Relaxed point defects in RaLu2Se4 (Pnma)

Each is one defect in a periodic cell, named by the atoms that it adds and removes. Nearby atoms may have rearranged, and its site needn't be the most stable one. Unless it was free, the lattice is the bulk crystal's, which may come from another functional.

Se in place of one Ra atom (Lu24Ra11Se49, charge -2), loosely relaxed in r2SCAN:
84
Lattice="0 -12.4385 0 -12.8555 0 0 0 0 -15.0345" pbc="T T T"
Se -4.903 -11.365 -14.67
Se -4.896 -7.189 -14.651
Se -4.904 -3.085 -14.714
Se -1.021 -11.379 -13.947
Se -1.027 -7.227 -13.883
Se -1.007 -3.122 -13.88
Lu -7.461 -11.357 -13.571
Lu -7.445 -3.114 -13.582
Lu -7.441 -7.223 -13.499
Lu -12.045 -9.318 -13.399
Lu -12.022 -5.176 -13.383
Lu -12.034 -1.009 -13.414
Se -10.201 -11.387 -12.717
Se -10.199 -7.246 -12.696
Se -10.194 -3.09 -12.733
Ra -3.276 -1.019 -12.674
Ra -3.307 -9.307 -12.582
Ra -3.323 -5.156 -12.558
Se -6.774 -1.023 -11.855
Se -6.742 -9.319 -11.773
Se -6.743 -5.133 -11.765
Se -0.287 -9.342 -10.779
Se -0.286 -5.196 -10.767
Se -0.281 -1.026 -10.8
Ra -9.735 -9.331 -9.965
Ra -9.747 -5.163 -9.993
Ra -9.743 -1.03 -9.974
Se -3.75 -11.374 -9.906
Se -3.752 -3.088 -9.925
Se -3.767 -7.24 -9.848
Lu -5.587 -0.949 -9.403
Lu -5.611 -9.304 -9.133
Lu -5.573 -5.157 -9.118
Lu -1.002 -11.42 -8.959
Lu -0.996 -7.29 -8.988
Lu -0.985 -3.096 -9.015
Se -7.471 -7.214 -8.683
Se -7.409 -11.409 -8.602
Se -7.411 -3.078 -8.639
Se -11.266 -11.412 -7.87
Se -11.282 -7.245 -7.857
Se -11.268 -3.134 -7.847
Se -1.514 -9.35 -7.199
Se -1.577 -5.185 -7.171
Se -1.479 -1.073 -7.223
Se -5.397 -1.448 -6.738
Se -5.358 -9.235 -6.435
Se -5.357 -5.241 -6.359
Lu -11.833 -9.358 -6.016
Lu -11.896 -5.2 -6.019
Lu -11.83 -1.025 -6.014
Lu -7.229 -7.329 -5.914
Lu -6.876 -11.486 -5.782
Lu -7.318 -3.272 -5.845
Se -4.307 -12.378 -5.31
Se -9.034 -9.379 -5.26
Se -9.123 -5.248 -5.201
Se -8.991 -1.056 -5.238
Ra -3.068 -7.456 -4.996
Ra -3.041 -2.961 -4.957
Se -12.511 -11.411 -4.276
Se -12.536 -7.279 -4.251
Se -12.517 -3.11 -4.247
Se -6.127 -3.08 -3.281
Se -6.119 -7.224 -3.242
Se -6.378 -11.228 -3.025
Ra -9.591 -11.382 -2.512
Ra -9.518 -7.286 -2.508
Ra -9.536 -3.082 -2.48
Se -2.636 -5.183 -2.29
Se -2.666 -9.287 -2.147
Se -2.639 -1.083 -2.062
Lu -0.872 -11.394 -1.736
Lu -0.812 -7.265 -1.609
Lu -0.801 -3.112 -1.6
Lu -5.427 -0.948 -1.571
Lu -5.403 -5.153 -1.515
Lu -5.433 -9.258 -1.449
Se -11.815 -9.32 -1.121
Se -11.783 -5.192 -1.11
Se -11.81 -1.034 -1.129
Se -7.981 -5.179 -0.359
Se -7.988 -1.024 -0.354
Se -8.019 -9.26 -0.28

Se in place of one Ra atom (Lu24Ra11Se49, charge -4), loosely relaxed in r2SCAN:
84
Lattice="0 -12.4385 0 -12.8555 0 0 0 0 -15.0345" pbc="T T T"
Se -4.965 -11.411 -14.681
Se -4.966 -7.218 -14.673
Se -4.965 -3.164 -14.669
Se -1.046 -11.403 -14.025
Se -0.983 -7.186 -13.834
Se -0.989 -3.182 -13.836
Lu -7.471 -7.232 -13.556
Lu -7.487 -11.406 -13.547
Lu -12.083 -9.359 -13.488
Lu -7.473 -3.138 -13.55
Lu -12.085 -1.006 -13.49
Lu -12 -5.183 -13.369
Se -10.232 -11.405 -12.759
Ra -3.295 -9.325 -12.701
Se -10.202 -7.276 -12.737
Se -10.204 -3.094 -12.732
Ra -3.295 -1.049 -12.696
Ra -3.346 -5.189 -12.57
Se -6.764 -9.325 -11.82
Se -6.768 -5.186 -11.776
Se -6.763 -1.044 -11.816
Se -0.307 -9.312 -10.833
Se -0.288 -5.183 -10.762
Se -0.308 -1.058 -10.835
Se -3.785 -11.406 -9.957
Ra -9.771 -9.319 -10.039
Ra -9.759 -5.186 -10.012
Ra -9.773 -1.052 -10.038
Se -3.784 -7.269 -9.893
Se -3.786 -3.107 -9.893
Lu -5.618 -9.351 -9.196
Lu -5.618 -1.02 -9.197
Lu -1.015 -11.404 -9.057
Lu -5.587 -5.188 -9.114
Lu -1.016 -7.243 -8.98
Lu -1.019 -3.127 -8.981
Se -7.494 -11.406 -8.699
Se -7.472 -7.246 -8.711
Se -7.47 -3.128 -8.713
Se -11.267 -11.403 -7.962
Se -11.279 -7.232 -7.89
Se -11.281 -3.142 -7.89
Se -1.486 -9.354 -7.281
Se -1.487 -1.014 -7.282
Se -1.599 -5.185 -7.143
Se -5.412 -9.34 -6.49
Se -5.412 -1.031 -6.494
Se -5.283 -5.187 -6.381
Lu -11.817 -9.356 -6.08
Lu -11.816 -1.015 -6.083
Lu -7.155 -7.241 -5.956
Lu -11.913 -5.187 -6.035
Lu -7.154 -3.132 -5.956
Lu -7.155 -11.407 -5.88
Se -9.042 -9.299 -5.309
Se -9.068 -5.185 -5.262
Se -9.045 -1.074 -5.313
Ra -3.021 -7.962 -4.781
Ra -3.024 -2.372 -4.778
Se -12.269 -11.408 -4.346
Se -12.517 -7.287 -4.27
Se -12.522 -3.084 -4.274
Se -2.948 -11.369 -4.135
Se -6.1 -7.292 -3.277
Se -6.103 -3.094 -3.275
Se -6.419 -11.425 -3.184
Ra -9.508 -7.294 -2.557
Ra -9.512 -3.074 -2.56
Ra -9.617 -11.405 -2.469
Se -2.614 -5.181 -2.333
Lu -1.226 -11.391 -2.13
Se -2.684 -9.03 -1.571
Lu -0.747 -7.183 -1.558
Lu -0.751 -3.183 -1.558
Se -2.689 -1.322 -1.587
Lu -5.441 -9.395 -1.542
Lu -5.367 -5.193 -1.543
Lu -5.462 -1.007 -1.519
Se -11.848 -9.316 -1.197
Se -11.849 -1.053 -1.196
Se -11.686 -5.182 -1.086
Se -7.986 -5.183 -0.407
Se -8.004 -9.314 -0.334
Se -8.021 -1.064 -0.326

Se in place of one Ra atom (Lu24Ra11Se49, charge -1, atomic moments summing to 0.7 μB), loosely relaxed in r2SCAN:
84
Lattice="0 -12.4385 0 -12.8555 0 0 0 0 -15.0345" pbc="T T T"
Se -4.891 -11.385 -14.68
Se -4.881 -7.218 -14.663
Se -4.892 -3.129 -14.685
Se -1.022 -11.384 -13.943
Se -1.025 -7.236 -13.889
Se -1.008 -3.124 -13.875
Lu -7.455 -11.373 -13.574
Lu -7.454 -3.129 -13.574
Lu -7.443 -7.233 -13.526
Lu -12.044 -9.324 -13.406
Lu -12.026 -5.181 -13.38
Lu -12.036 -1.011 -13.41
Se -10.195 -11.391 -12.723
Se -10.19 -7.249 -12.718
Se -10.193 -3.092 -12.733
Ra -3.299 -9.318 -12.577
Ra -3.266 -1.025 -12.65
Ra -3.311 -5.169 -12.54
Se -6.747 -9.316 -11.799
Se -6.747 -5.149 -11.766
Se -6.764 -1.035 -11.847
Se -0.295 -9.335 -10.78
Se -0.29 -5.18 -10.753
Se -0.293 -1.021 -10.782
Ra -9.761 -9.314 -9.986
Ra -9.757 -5.146 -9.986
Ra -9.764 -1.028 -9.978
Se -3.766 -11.365 -9.889
Se -3.764 -3.074 -9.888
Se -3.769 -7.228 -9.841
Lu -5.592 -0.945 -9.392
Lu -5.618 -9.273 -9.171
Lu -5.578 -5.152 -9.115
Lu -1.015 -11.401 -8.964
Lu -0.996 -7.282 -8.988
Lu -1.002 -3.083 -8.995
Se -7.434 -11.386 -8.665
Se -7.482 -7.197 -8.688
Se -7.388 -3.034 -8.588
Se -11.282 -11.407 -7.871
Se -11.289 -7.24 -7.85
Se -11.287 -3.116 -7.84
Se -1.533 -9.344 -7.197
Se -1.585 -5.181 -7.165
Se -1.54 -1.034 -7.187
Se -5.454 -1.336 -6.639
Se -5.382 -9.223 -6.464
Se -5.355 -5.213 -6.352
Lu -11.866 -9.356 -6.024
Lu -11.907 -5.192 -6.016
Lu -11.852 -1.016 -6.01
Lu -7.045 -11.375 -5.907
Lu -7.226 -7.289 -5.925
Lu -7.325 -3.273 -5.805
Se -9.03 -9.371 -5.267
Se -4.316 -12.275 -5.218
Se -9.127 -5.242 -5.197
Se -9.014 -1.044 -5.242
Ra -3.063 -7.446 -5.001
Ra -3.037 -2.982 -4.949
Se -12.495 -11.406 -4.264
Se -12.528 -7.277 -4.252
Se -12.519 -3.105 -4.242
Se -6.109 -7.258 -3.253
Se -6.11 -3.092 -3.265
Se -6.2 -11.371 -3.16
Ra -9.563 -11.407 -2.531
Ra -9.52 -7.285 -2.5
Ra -9.542 -3.096 -2.469
Se -2.631 -5.193 -2.291
Se -2.645 -9.308 -2.179
Se -2.626 -1.104 -2.066
Lu -0.854 -11.414 -1.725
Lu -0.801 -7.274 -1.613
Lu -0.788 -3.125 -1.592
Lu -5.367 -9.272 -1.467
Lu -5.392 -5.186 -1.518
Lu -5.381 -1.043 -1.484
Se -11.8 -9.336 -1.124
Se -11.778 -5.203 -1.105
Se -11.794 -1.038 -1.124
Se -7.967 -9.313 -0.355
Se -7.971 -5.188 -0.37
Se -7.971 -1.032 -0.362

Se in place of one Ra atom (Lu24Ra11Se49, charge -3, atomic moments summing to 0.6 μB), relaxed in r2SCAN:
84
Lattice="0 -12.4385 0 -12.8555 0 0 0 0 -15.0345" pbc="T T T"
Se -4.963 -7.212 -14.655
Se -4.965 -3.161 -14.655
Se -4.976 -11.404 -14.65
Se -1.066 -11.403 -14.024
Se -1.019 -7.203 -13.867
Se -1.019 -3.167 -13.866
Lu -7.498 -11.405 -13.526
Lu -12.096 -9.356 -13.482
Lu -7.482 -7.233 -13.537
Lu -7.483 -3.134 -13.536
Lu -12.097 -1.008 -13.482
Lu -12.025 -5.185 -13.389
Se -10.25 -11.403 -12.75
Ra -3.314 -9.328 -12.661
Se -10.222 -7.274 -12.742
Se -10.224 -3.096 -12.742
Ra -3.316 -1.045 -12.662
Ra -3.354 -5.186 -12.551
Se -6.778 -9.322 -11.799
Se -6.78 -5.183 -11.768
Se -6.777 -1.045 -11.796
Se -0.316 -9.315 -10.835
Se -0.299 -5.185 -10.782
Se -0.317 -1.056 -10.837
Ra -9.776 -9.32 -10.032
Ra -9.762 -5.185 -10.019
Ra -9.777 -1.051 -10.033
Se -3.793 -11.405 -9.932
Se -3.794 -7.265 -9.874
Se -3.794 -3.108 -9.874
Lu -5.623 -9.348 -9.172
Lu -5.622 -1.022 -9.172
Lu -1.023 -11.407 -9.055
Lu -5.599 -5.186 -9.109
Lu -1.022 -7.242 -9.005
Lu -1.023 -3.129 -9.006
Se -7.494 -11.405 -8.676
Se -7.476 -7.242 -8.683
Se -7.475 -3.127 -8.683
Se -11.279 -11.404 -7.952
Se -11.286 -7.224 -7.894
Se -11.287 -3.149 -7.894
Se -1.49 -9.332 -7.293
Se -1.491 -1.039 -7.294
Se -1.599 -5.185 -7.137
Se -5.385 -9.333 -6.46
Se -5.385 -1.036 -6.462
Se -5.294 -5.186 -6.365
Lu -11.822 -9.329 -6.102
Lu -11.822 -1.043 -6.103
Lu -11.903 -5.186 -6.03
Lu -7.12 -11.405 -5.888
Lu -7.166 -7.251 -5.93
Lu -7.164 -3.12 -5.929
Se -9.039 -9.32 -5.281
Se -9.071 -5.184 -5.255
Se -9.039 -1.048 -5.283
Ra -3.032 -7.762 -4.862
Ra -3.033 -2.601 -4.861
Se -12.3 -11.406 -4.361
Se -2.506 -11.412 -4.353
Se -12.528 -7.291 -4.275
Se -12.528 -3.081 -4.276
Se -6.122 -7.28 -3.253
Se -6.122 -3.092 -3.25
Se -6.155 -11.406 -3.216
Ra -9.528 -11.402 -2.512
Ra -9.531 -7.281 -2.542
Ra -9.531 -3.085 -2.543
Se -2.629 -5.184 -2.333
Lu -1.077 -11.409 -2.009
Se -2.722 -9.118 -1.712
Se -2.724 -1.256 -1.706
Lu -0.785 -7.226 -1.58
Lu -0.784 -3.148 -1.579
Lu -5.479 -9.343 -1.472
Lu -5.393 -5.187 -1.525
Lu -5.48 -1.028 -1.469
Se -11.853 -9.355 -1.205
Se -11.851 -1.017 -1.204
Se -11.748 -5.186 -1.11
Se -7.998 -5.184 -0.386
Se -8.039 -9.317 -0.322
Se -8.041 -1.053 -0.323

Se in place of one Lu atom (Lu23Ra12Se49, charge -1), loosely relaxed in r2SCAN:
84
Lattice="0 -12.4385 0 -12.8555 0 0 0 0 -15.0345" pbc="T T T"
Se -4.754 -11.399 -14.859
Se -4.891 -7.245 -14.72
Se -4.879 -3.116 -14.71
Se -1.104 -11.401 -13.921
Se -1.086 -7.265 -13.891
Se -1.083 -3.097 -13.894
Lu -7.494 -3.112 -13.656
Lu -7.498 -7.246 -13.648
Lu -12.055 -9.384 -13.397
Lu -12.093 -5.18 -13.416
Lu -12.055 -0.976 -13.395
Se -6.275 -11.398 -12.812
Se -10.248 -7.243 -12.752
Se -10.244 -3.121 -12.752
Se -10.338 -11.4 -12.685
Ra -3.362 -5.186 -12.563
Ra -3.361 -9.341 -12.531
Ra -3.361 -1.024 -12.528
Se -6.769 -5.174 -11.824
Se -6.712 -9.116 -11.692
Se -6.713 -1.26 -11.685
Se -0.37 -9.322 -10.764
Se -0.334 -5.184 -10.77
Se -0.372 -1.048 -10.766
Ra -9.786 -9.355 -10.06
Ra -9.79 -1.012 -10.058
Ra -9.769 -5.187 -10.035
Se -3.773 -7.234 -9.783
Se -3.773 -3.136 -9.784
Se -3.78 -11.406 -9.749
Lu -5.654 -5.186 -9.19
Lu -5.582 -9.319 -9.087
Lu -5.585 -1.057 -9.086
Lu -1.01 -11.407 -9.006
Lu -1.014 -7.257 -9.014
Lu -1.013 -3.112 -9.014
Se -7.453 -11.404 -8.665
Se -7.49 -7.272 -8.659
Se -7.494 -3.098 -8.666
Se -11.304 -11.402 -7.866
Se -11.306 -7.262 -7.873
Se -11.309 -3.111 -7.869
Se -1.553 -9.33 -7.163
Se -1.553 -5.182 -7.172
Se -1.553 -1.042 -7.16
Se -5.393 -9.327 -6.358
Se -5.381 -5.187 -6.439
Se -5.391 -1.04 -6.355
Lu -11.847 -9.334 -6.014
Lu -11.86 -5.188 -6.029
Lu -11.846 -1.035 -6.015
Lu -7.272 -11.405 -5.881
Lu -7.245 -7.245 -5.906
Lu -7.241 -3.126 -5.914
Se -9.088 -5.182 -5.268
Se -9.081 -9.327 -5.226
Se -9.08 -1.043 -5.228
Ra -3.098 -11.403 -5.023
Ra -3.099 -7.25 -5.039
Ra -3.1 -3.118 -5.036
Se -12.53 -11.404 -4.256
Se -12.561 -7.259 -4.265
Se -12.558 -3.113 -4.27
Se -6.132 -11.406 -3.29
Se -6.105 -7.2 -3.31
Se -6.105 -3.161 -3.319
Ra -9.547 -7.258 -2.518
Ra -9.541 -3.102 -2.512
Ra -9.468 -11.402 -2.336
Se -2.677 -9.326 -2.308
Se -2.647 -5.182 -2.312
Se -2.681 -1.037 -2.305
Lu -0.826 -11.402 -1.636
Lu -5.529 -9.267 -1.552
Lu -0.83 -7.272 -1.606
Lu -0.827 -3.095 -1.609
Lu -5.402 -5.174 -1.517
Lu -5.529 -1.1 -1.548
Se -11.837 -9.329 -1.131
Se -11.834 -5.181 -1.134
Se -11.837 -1.036 -1.127
Se -7.984 -9.23 -0.411
Se -7.989 -5.186 -0.406
Se -7.985 -1.119 -0.406

Se in place of one Lu atom (Lu23Ra12Se49, charge -3), relaxed in r2SCAN:
84
Lattice="0 -12.4385 0 -12.8555 0 0 0 0 -15.0345" pbc="T T T"
Se -4.851 -7.266 -14.658
Se -4.854 -3.105 -14.655
Se -4.852 -11.419 -14.586
Se -1.06 -11.403 -13.917
Se -1.046 -7.26 -13.889
Se -1.053 -3.082 -13.879
Lu -7.419 -7.256 -13.55
Lu -7.423 -11.414 -13.491
Lu -7.413 -3.106 -13.533
Lu -12.058 -9.342 -13.432
Lu -12.062 -5.164 -13.387
Lu -12.053 -1.012 -13.396
Se -10.22 -7.241 -12.774
Se -10.219 -11.382 -12.715
Se -10.216 -3.101 -12.745
Ra -3.33 -9.335 -12.516
Ra -3.339 -5.164 -12.538
Ra -3.376 -1.031 -12.424
Se -6.673 -9.258 -11.826
Se -6.742 -5.189 -11.778
Se -6.735 -1.109 -11.773
Se -0.34 -9.324 -10.78
Se -0.312 -5.171 -10.769
Se -0.32 -1.017 -10.76
Ra -9.863 -9.201 -10.014
Ra -9.748 -5.153 -10.002
Ra -9.757 -0.996 -9.96
Se -3.731 -7.184 -9.858
Se -3.801 -3.098 -9.798
Se -3.793 -11.382 -9.719
Se -7.425 -11.102 -9.412
Lu -5.514 -9.17 -9.063
Lu -5.606 -5.139 -9.095
Lu -1.039 -11.394 -8.967
Lu -1.004 -7.248 -8.993
Lu -1.052 -3.091 -8.997
Lu -5.834 -0.925 -8.896
Se -7.488 -7.214 -8.663
Se -7.494 -3.209 -8.63
Se -11.355 -11.35 -7.859
Se -11.326 -3.114 -7.872
Se -11.32 -7.211 -7.849
Se -7.976 -12.264 -7.406
Se -1.551 -9.296 -7.158
Se -1.527 -5.19 -7.167
Se -1.502 -1.048 -7.146
Se -5.369 -9.266 -6.409
Se -5.381 -5.226 -6.347
Se -5.109 -1.338 -6.346
Lu -11.811 -9.302 -5.971
Lu -11.795 -5.159 -5.988
Lu -11.789 -1.045 -5.999
Lu -7.244 -7.339 -5.888
Lu -7.176 -3.07 -5.85
Se -9.197 -9.155 -5.169
Se -9.054 -5.194 -5.192
Ra -3.276 -11.43 -5.094
Se -9.175 -1.289 -5.073
Ra -3.131 -7.28 -5.022
Ra -3.016 -3.215 -4.964
Se -12.558 -11.406 -4.272
Se -12.594 -7.208 -4.24
Se -12.536 -3.122 -4.221
Se -6.004 -11.412 -3.166
Se -6.097 -7.275 -3.206
Se -6.079 -3.135 -3.184
Ra -9.333 -11.397 -2.749
Ra -9.516 -7.253 -2.488
Ra -9.504 -3.144 -2.435
Se -2.616 -9.347 -2.268
Se -2.61 -1.044 -2.273
Se -2.623 -5.196 -2.191
Lu -0.758 -11.421 -1.661
Lu -0.792 -7.281 -1.621
Lu -0.775 -3.088 -1.599
Lu -5.401 -9.389 -1.471
Lu -5.398 -5.201 -1.466
Lu -5.392 -1.001 -1.477
Se -11.766 -9.351 -1.14
Se -11.804 -5.187 -1.097
Se -11.749 -1.022 -1.116
Se -7.973 -9.354 -0.33
Se -7.954 -5.192 -0.327
Se -7.964 -1.02 -0.327

Se in place of one Lu atom (Lu23Ra12Se49, charge -2, atomic moments summing to 0.6 μB), loosely relaxed in r2SCAN:
84
Lattice="0 -12.4385 0 -12.8555 0 0 0 0 -15.0345" pbc="T T T"
Se -4.853 -7.26 -14.68
Se -4.853 -3.106 -14.689
Se -4.848 -11.4 -14.624
Se -1.021 -11.396 -13.91
Se -1.024 -7.264 -13.888
Se -1.017 -3.089 -13.883
Lu -7.412 -11.398 -13.525
Lu -7.4 -7.28 -13.526
Lu -7.395 -3.115 -13.536
Lu -12.017 -9.333 -13.419
Lu -12.037 -5.177 -13.387
Lu -12.006 -1.014 -13.407
Se -10.184 -11.391 -12.7
Se -10.193 -7.253 -12.73
Se -10.188 -3.109 -12.742
Ra -3.323 -5.18 -12.574
Ra -3.31 -1.034 -12.551
Ra -3.317 -9.329 -12.543
Se -6.703 -9.321 -11.765
Se -6.716 -5.198 -11.78
Se -6.696 -1.072 -11.812
Se -0.285 -9.317 -10.772
Se -0.298 -5.163 -10.772
Se -0.281 -1.018 -10.769
Ra -9.753 -9.307 -9.972
Ra -9.744 -5.176 -10.001
Ra -9.715 -1.029 -9.953
Se -3.735 -7.224 -9.858
Se -3.752 -3.125 -9.853
Se -3.732 -11.394 -9.821
Lu -5.577 -1.063 -9.165
Lu -5.526 -9.253 -9.062
Lu -5.593 -5.201 -9.118
Lu -0.994 -11.38 -8.999
Se -7.359 -11.346 -8.967
Lu -0.992 -7.242 -9.004
Lu -0.999 -3.089 -9.012
Se -7.468 -7.24 -8.662
Se -7.441 -3.167 -8.725
Se -11.31 -7.218 -7.864
Se -11.306 -3.09 -7.852
Se -11.295 -11.398 -7.815
Se -1.531 -9.303 -7.18
Se -1.543 -5.161 -7.182
Se -1.593 -1.029 -7.182
Se -8.097 -12.407 -6.799
Se -5.316 -1.12 -6.454
Se -5.343 -9.221 -6.406
Se -5.427 -5.142 -6.369
Lu -11.807 -9.279 -5.966
Lu -11.818 -5.161 -5.996
Lu -11.924 -1.053 -5.977
Lu -7.245 -7.314 -5.876
Lu -7.308 -3.011 -5.944
Se -9.193 -9.134 -5.171
Se -9.072 -5.16 -5.215
Ra -3.259 -11.365 -5.07
Ra -3.126 -7.23 -5.046
Ra -3.129 -3.117 -5.01
Se -9.349 -1.331 -4.915
Se -12.589 -11.383 -4.274
Se -12.599 -7.202 -4.245
Se -12.618 -3.138 -4.237
Se -6.03 -11.4 -3.19
Se -6.105 -7.249 -3.226
Se -6.129 -3.098 -3.245
Ra -9.362 -11.356 -2.699
Ra -9.519 -7.24 -2.492
Se -2.629 -9.326 -2.284
Ra -9.522 -3.18 -2.346
Se -2.63 -1.025 -2.281
Se -2.642 -5.178 -2.245
Lu -0.773 -11.398 -1.654
Lu -0.804 -7.279 -1.622
Lu -0.803 -3.083 -1.613
Lu -5.408 -9.372 -1.499
Lu -5.412 -5.175 -1.503
Lu -5.417 -0.991 -1.506
Se -11.767 -9.337 -1.138
Se -11.826 -5.193 -1.101
Se -11.767 -1.014 -1.135
Se -7.971 -9.337 -0.326
Se -7.945 -5.207 -0.306
Se -7.971 -1.023 -0.324

Ra in place of one Se atom (Lu24Ra13Se47, charge +2, atomic moments summing to 0.7 μB), relaxed in r2SCAN:
84
Lattice="0 -12.4385 0 -12.8555 0 0 0 0 -15.0345" pbc="T T T"
Se -4.437 -11.406 -14.816
Se -4.899 -7.271 -14.678
Se -4.896 -3.098 -14.676
Ra -10.155 -11.413 -14.102
Se -1.266 -7.072 -13.969
Se -1.27 -3.299 -13.971
Se -0.865 -11.405 -13.776
Lu -6.734 -11.404 -13.6
Lu -7.439 -7.247 -13.533
Lu -7.437 -3.121 -13.532
Lu -12.077 -5.185 -13.406
Lu -12.426 -8.932 -13.298
Lu -12.429 -1.44 -13.301
Se -10.253 -7.304 -12.769
Se -10.255 -3.057 -12.767
Ra -3.333 -9.289 -12.442
Ra -3.481 -5.189 -12.443
Ra -3.333 -1.085 -12.441
Se -6.754 -9.352 -11.782
Se -6.821 -5.184 -11.759
Se -6.751 -1.015 -11.782
Se -0.354 -5.184 -10.773
Se -0.369 -9.311 -10.706
Se -0.365 -1.054 -10.707
Ra -9.811 -5.182 -10.002
Ra -9.802 -9.308 -9.943
Ra -9.801 -1.051 -9.938
Se -3.807 -11.406 -9.792
Se -3.814 -3.118 -9.752
Se -3.814 -7.252 -9.747
Lu -5.637 -9.327 -9.096
Lu -5.671 -5.185 -9.098
Lu -5.639 -1.046 -9.097
Lu -1.037 -7.224 -8.961
Lu -1.036 -3.143 -8.963
Lu -1.059 -11.404 -8.944
Se -7.494 -11.403 -8.667
Se -7.508 -7.263 -8.652
Se -7.511 -3.108 -8.65
Se -11.337 -11.401 -7.85
Se -11.324 -7.249 -7.839
Se -11.323 -3.117 -7.842
Se -1.565 -9.322 -7.139
Se -1.548 -5.182 -7.12
Se -1.565 -1.045 -7.139
Se -5.374 -9.321 -6.364
Se -5.389 -5.183 -6.366
Se -5.374 -1.046 -6.365
Lu -11.859 -9.329 -6.012
Lu -11.82 -5.182 -5.997
Lu -11.859 -1.036 -6.013
Lu -7.195 -11.403 -5.935
Lu -7.241 -7.245 -5.899
Lu -7.242 -3.122 -5.899
Se -9.067 -9.322 -5.272
Se -9.068 -1.042 -5.272
Se -9.068 -5.183 -5.175
Ra -3.077 -11.403 -5.026
Ra -3.099 -7.252 -5.034
Ra -3.099 -3.116 -5.034
Se -12.52 -11.403 -4.208
Se -12.509 -7.267 -4.237
Se -12.509 -3.1 -4.237
Se -6.066 -11.404 -3.26
Se -6.115 -7.259 -3.247
Se -6.115 -3.113 -3.245
Ra -9.47 -11.401 -2.747
Ra -9.499 -7.276 -2.465
Ra -9.498 -3.089 -2.466
Se -2.583 -9.323 -2.313
Se -2.649 -5.189 -2.31
Se -2.582 -1.053 -2.317
Lu -0.791 -7.218 -1.686
Lu -0.792 -3.167 -1.688
Lu -0.795 -11.41 -1.575
Lu -5.309 -9.292 -1.568
Lu -5.308 -1.078 -1.569
Lu -5.415 -5.186 -1.478
Se -11.779 -5.187 -1.122
Se -11.783 -9.312 -1.003
Se -11.783 -1.063 -1.006
Se -7.862 -9.458 -0.305
Se -7.986 -5.183 -0.335
Se -7.858 -0.916 -0.308

Ra in place of one Se atom (Lu24Ra13Se47, charge +4), loosely relaxed in r2SCAN:
84
Lattice="0 -12.4385 0 -12.8555 0 0 0 0 -15.0345" pbc="T T T"
Se -4.399 -11.404 -14.823
Se -4.923 -7.289 -14.668
Se -4.923 -3.078 -14.669
Se -1.31 -7.035 -14.009
Se -1.305 -3.33 -14.007
Ra -10.147 -11.396 -13.917
Se -0.829 -11.403 -13.762
Lu -6.698 -11.405 -13.639
Lu -7.444 -7.257 -13.529
Lu -7.445 -3.109 -13.529
Lu -12.503 -8.874 -13.354
Lu -12.067 -5.183 -13.407
Lu -12.498 -1.489 -13.355
Se -10.284 -7.389 -12.77
Se -10.282 -2.981 -12.769
Ra -3.356 -9.29 -12.43
Ra -3.528 -5.183 -12.435
Ra -3.354 -1.08 -12.428
Se -6.827 -9.393 -11.782
Se -6.851 -5.183 -11.753
Se -6.819 -0.978 -11.781
Se -0.337 -5.185 -10.801
Se -0.275 -9.341 -10.743
Se -0.274 -1.029 -10.745
Ra -9.802 -5.184 -9.97
Se -3.798 -11.405 -9.809
Ra -9.77 -9.272 -9.8
Se -3.801 -7.268 -9.765
Se -3.8 -3.105 -9.764
Ra -9.769 -1.098 -9.804
Lu -5.627 -9.333 -9.091
Lu -5.636 -5.185 -9.087
Lu -5.624 -1.04 -9.091
Lu -1.05 -11.408 -8.959
Lu -1.024 -7.227 -8.978
Lu -1.021 -3.14 -8.979
Se -7.486 -11.406 -8.66
Se -7.48 -7.249 -8.644
Se -7.481 -3.121 -8.642
Se -11.34 -11.404 -7.847
Se -11.323 -7.241 -7.824
Se -11.323 -3.13 -7.823
Se -1.553 -9.327 -7.175
Se -1.53 -5.183 -7.151
Se -1.552 -1.045 -7.17
Se -5.375 -9.324 -6.37
Se -5.383 -5.184 -6.363
Se -5.374 -1.045 -6.371
Lu -11.866 -9.339 -5.999
Lu -11.817 -5.186 -5.972
Lu -11.865 -1.033 -5.999
Lu -7.188 -11.404 -5.928
Lu -7.232 -7.244 -5.885
Lu -7.232 -3.124 -5.882
Se -9.071 -9.321 -5.301
Se -9.07 -1.046 -5.299
Se -9.067 -5.183 -5.177
Ra -3.102 -7.253 -5.065
Ra -3.103 -3.116 -5.064
Ra -3.077 -11.405 -5.046
Se -12.528 -11.406 -4.2
Se -12.509 -7.279 -4.235
Se -12.509 -3.093 -4.235
Se -6.065 -11.403 -3.26
Se -6.116 -7.255 -3.236
Se -6.116 -3.114 -3.232
Ra -9.459 -11.401 -2.787
Ra -9.488 -7.278 -2.481
Ra -9.489 -3.086 -2.479
Se -2.574 -9.314 -2.325
Se -2.661 -5.187 -2.322
Se -2.574 -1.059 -2.321
Lu -0.801 -7.203 -1.724
Lu -0.8 -3.176 -1.724
Lu -0.81 -11.407 -1.585
Lu -5.305 -9.293 -1.589
Lu -5.306 -1.074 -1.586
Lu -5.429 -5.184 -1.47
Se -11.776 -5.188 -1.112
Se -11.759 -9.339 -0.979
Se -11.757 -1.029 -0.977
Se -7.886 -9.487 -0.298
Se -8.009 -5.184 -0.312
Se -7.89 -0.88 -0.296
